Relaxed structures from a DFT study of Ti(OMe)4 adsorbed on a free monolayer of MoS2

They can include metastable forms and reference structures, such as a clean host or a free molecule. Learned potentials proposed many of the starting structures, and made any amorphous part.

A slab (C4H12Mo16O4S32Ti), relaxed in r2SCAN+rVV10 with the first atom held:
69
Lattice="12.6927 0 0 -6.3464 10.9922 0 0 0 27" pbc="T T F"
S 1.587 0.916 5
S 4.763 0.913 5.003
S 7.935 0.912 5.006
S 11.109 0.914 5.006
S 0.003 3.661 5.004
S 3.172 3.664 5.002
S 6.348 3.661 5.002
S 9.521 3.66 5.001
S -1.583 6.411 5.002
S 1.587 6.41 5.007
S 4.757 6.411 5.002
S 7.935 6.41 5
S -3.17 9.159 5
S 0.002 9.159 5.008
S 3.174 9.159 5.008
S 6.343 9.159 5
Mo 0.002 1.831 6.562
Mo 3.175 1.831 6.556
Mo 6.348 1.83 6.559
Mo 9.522 1.83 6.559
Mo -1.585 4.578 6.556
Mo 1.587 4.577 6.563
Mo 4.76 4.578 6.555
Mo 7.934 4.578 6.556
Mo -3.172 7.326 6.555
Mo 0.001 7.326 6.562
Mo 3.174 7.326 6.561
Mo 6.347 7.326 6.553
Mo -4.76 10.073 6.552
Mo -1.586 10.075 6.561
Mo 1.588 10.075 6.563
Mo 4.762 10.075 6.563
S 1.594 0.91 8.105
S 4.759 0.918 8.114
S 7.935 0.916 8.117
S 11.108 0.918 8.117
S -0.005 3.663 8.114
S 3.178 3.66 8.113
S 6.347 3.663 8.112
S 9.521 3.663 8.113
S -1.588 6.409 8.114
S 1.588 6.41 8.117
S 4.763 6.409 8.113
S 7.933 6.411 8.11
S -3.178 9.158 8.11
S -0.001 9.159 8.118
S 3.176 9.158 8.118
S 6.352 9.154 8.11
H -1.546 10.381 10.607
H 1.04 4.685 10.713
O 1.465 2.682 10.785
H 4.462 10.554 10.786
O -6.225 10.984 10.84
H 5.529 9.175 11.118
H 2.71 4.284 11.161
H -2.755 9.227 11.206
C 1.663 3.981 11.276
C 5.373 10.242 11.309
O 3.092 0.229 11.363
C -2.297 10.205 11.384
Ti 1.478 1.003 11.492
H 1.391 4.049 12.336
H -1.79 10.186 12.354
H 5.228 10.393 12.385
O 1.179 1.187 13.25
H 2.798 0.632 14.404
C 1.771 0.999 14.506
H 1.194 0.273 15.087
H 1.79 1.945 15.054

A slab (C4H12Mo16O4S32Ti), relaxed in r2SCAN+rVV10 with the first atom held:
69
Lattice="12.6927 0 0 -6.3464 10.9922 0 0 0 27" pbc="T T F"
S 1.587 0.916 5
S 4.762 0.914 5
S 7.935 0.915 5.001
S 11.107 0.915 5.001
S 0.001 3.668 5.002
S 3.173 3.668 5
S 6.348 3.667 4.999
S 9.522 3.667 5.001
S -1.584 6.417 5.005
S 1.587 6.415 5.007
S 4.759 6.416 5.002
S 7.936 6.416 5.001
S -3.172 9.164 5.006
S 0 9.162 5.008
S 3.175 9.162 5.007
S 6.348 9.164 5.003
Mo 0 1.835 6.555
Mo 3.176 1.834 6.552
Mo 6.348 1.834 6.553
Mo 9.521 1.834 6.555
Mo -1.585 4.583 6.558
Mo 1.587 4.581 6.56
Mo 4.761 4.582 6.555
Mo 7.935 4.583 6.556
Mo -3.172 7.332 6.559
Mo 0.001 7.33 6.563
Mo 3.175 7.33 6.561
Mo 6.348 7.33 6.555
Mo -4.759 10.079 6.562
Mo -1.587 10.079 6.563
Mo 1.588 10.079 6.561
Mo 4.763 10.079 6.563
S 1.588 0.926 8.104
S 4.762 0.924 8.11
S 7.934 0.921 8.113
S 11.107 0.923 8.113
S -0.001 3.663 8.114
S 3.178 3.662 8.109
S 6.348 3.665 8.11
S 9.52 3.665 8.112
S -1.587 6.414 8.117
S 1.588 6.413 8.117
S 4.763 6.413 8.114
S 7.933 6.414 8.112
S -3.175 9.162 8.117
S 0.001 9.164 8.118
S 3.175 9.163 8.117
S 6.35 9.157 8.114
H 1.348 4.479 10.583
H 4.991 9.475 10.727
H -1.861 9.624 10.79
O -6.243 10.913 10.777
O 3.108 0.15 10.853
H 10.773 0.121 11.115
H 5.142 0.243 11.137
H 2.913 3.948 11.233
O 1.373 2.578 11.347
C 5.241 10.396 11.265
C -2.049 10.564 11.32
C 1.829 3.898 11.378
Ti 1.536 0.794 11.488
H 1.578 4.359 12.339
H 5.313 10.163 12.334
H -2.109 10.354 12.394
O 1.519 0.452 13.247
H 1.155 2.119 14.408
C 1.386 1.054 14.506
H 0.581 0.57 15.066
H 2.316 0.946 15.072

A slab (C4H12Mo16O4S32Ti), relaxed in r2SCAN+rVV10 with the first atom held:
69
Lattice="12.6927 0 0 -6.3464 10.9922 0 0 0 27" pbc="T T F"
S 1.587 0.916 5
S 4.763 0.914 5
S 7.936 0.913 5.002
S 11.111 0.915 5.003
S 0.004 3.663 5.006
S 3.173 3.667 5
S 6.35 3.664 4.999
S 9.524 3.666 5.001
S -1.581 6.412 5.005
S 1.589 6.412 5.008
S 4.76 6.415 5.002
S 7.937 6.413 5.001
S -3.168 9.159 5.002
S 0.003 9.159 5.007
S 3.177 9.161 5.007
S 6.347 9.162 5.002
Mo 0.003 1.831 6.561
Mo 3.176 1.833 6.552
Mo 6.35 1.832 6.555
Mo 9.523 1.832 6.554
Mo -1.582 4.58 6.559
Mo 1.59 4.579 6.563
Mo 4.763 4.581 6.553
Mo 7.936 4.58 6.556
Mo -3.169 7.328 6.558
Mo 0.003 7.328 6.563
Mo 3.176 7.328 6.562
Mo 6.349 7.329 6.555
Mo -4.757 10.075 6.556
Mo -1.585 10.076 6.56
Mo 1.59 10.077 6.561
Mo 4.764 10.078 6.563
S 1.595 0.913 8.104
S 4.76 0.921 8.109
S 7.936 0.919 8.114
S 11.106 0.922 8.113
S 0.001 3.662 8.117
S 3.182 3.662 8.11
S 6.349 3.665 8.11
S 9.522 3.663 8.112
S -1.585 6.411 8.117
S 1.591 6.411 8.119
S 4.765 6.411 8.113
S 7.935 6.412 8.112
S -3.173 9.159 8.114
S 0.002 9.162 8.117
S 3.177 9.161 8.117
S 6.353 9.158 8.113
H -1.758 9.925 10.584
O -0.032 0.132 10.776
H 1.053 4.545 10.814
H 4.312 10.686 10.762
O 1.706 2.6 10.864
H 2.785 4.327 11.134
H 5.388 9.308 11.069
H 4.843 0.568 11.227
C 1.789 3.919 11.332
C 5.235 10.375 11.265
O -3.442 10.848 11.299
C -2.062 10.629 11.366
Ti 1.459 0.912 11.475
H -1.797 10.197 12.336
H 5.107 10.521 12.344
H 1.593 3.967 12.409
O 1.186 1.046 13.242
H -3.936 10.79 14.341
C 1.659 0.582 14.478
H 2.108 1.406 15.04
H 0.83 0.174 15.064

A slab (C4H12Mo16O4S32Ti), relaxed in r2SCAN+rVV10 with the first atom held:
69
Lattice="12.6927 0 0 -6.3464 10.9922 0 0 0 27" pbc="T T F"
S 1.587 0.916 5
S 4.76 0.914 5.003
S 7.933 0.913 5.004
S 11.106 0.914 5.003
S 0.002 3.666 5.003
S 3.171 3.666 5.003
S 6.346 3.664 5.001
S 9.52 3.664 5.001
S -1.583 6.415 5.005
S 1.587 6.413 5.011
S 4.757 6.415 5.005
S 7.933 6.413 5.001
S -3.171 9.161 5.003
S 0 9.161 5.011
S 3.173 9.161 5.011
S 6.344 9.162 5.003
Mo -0.001 1.833 6.556
Mo 3.175 1.833 6.557
Mo 6.346 1.832 6.557
Mo 9.52 1.832 6.556
Mo -1.586 4.581 6.556
Mo 1.587 4.579 6.564
Mo 4.76 4.581 6.557
Mo 7.933 4.581 6.556
Mo -3.173 7.329 6.557
Mo 0 7.329 6.565
Mo 3.173 7.329 6.565
Mo 6.346 7.329 6.557
Mo -4.76 10.075 6.557
Mo -1.588 10.077 6.564
Mo 1.587 10.077 6.565
Mo 4.761 10.078 6.564
S 1.587 0.917 8.1
S 4.76 0.922 8.114
S 7.933 0.92 8.116
S 11.106 0.922 8.114
S -0.005 3.662 8.114
S 3.178 3.662 8.114
S 6.346 3.665 8.112
S 9.52 3.665 8.112
S -1.589 6.411 8.116
S 1.587 6.411 8.121
S 4.762 6.411 8.116
S 7.933 6.412 8.112
S -3.177 9.158 8.115
S -0.001 9.162 8.121
S 3.175 9.162 8.121
S 6.35 9.158 8.114
O 0.075 0.064 10.836
O 1.578 2.661 10.842
O 3.077 0.058 10.859
H 0.711 4.518 10.935
H 2.485 4.499 10.947
H -2.013 9.431 10.889
H 4.386 10.818 10.903
H 5.124 0.022 11.019
H 5.335 9.321 10.99
C 1.59 3.98 11.307
C -2.102 10.434 11.32
C 5.299 10.368 11.309
Ti 1.575 0.929 11.378
H 1.583 4.014 12.402
H -2.106 10.346 12.413
H 5.247 10.399 12.403
O 1.563 0.936 13.15
C 1.584 0.951 14.544
H 2.503 1.422 14.905
H 0.728 1.512 14.93
H -4.809 10.923 14.934

The free adsorbate (C4H12O4Ti), relaxed in r2SCAN+rVV10:
21
C4H12O4Ti
Ti -0.022 -0.286 -0.248
C 2.837 -1.2 -0.734
O 1.544 -0.739 -1.014
H 3.052 -2.088 -1.335
H 3.573 -0.429 -0.98
H 2.945 -1.46 0.325
C -0.177 -0.09 2.779
O -0.004 -0.664 1.513
H -0.997 -0.585 3.307
H -0.406 0.978 2.698
H 0.735 -0.208 3.371
C 0.108 2.677 -0.996
O -0.31 1.484 -0.396
H -0.65 3.027 -1.703
H 1.051 2.54 -1.535
H 0.25 3.448 -0.233
C -2.754 -1.281 -0.956
O -1.361 -1.189 -1.071
H -3.222 -0.29 -0.978
H -3.039 -1.779 -0.022
H -3.151 -1.866 -1.791
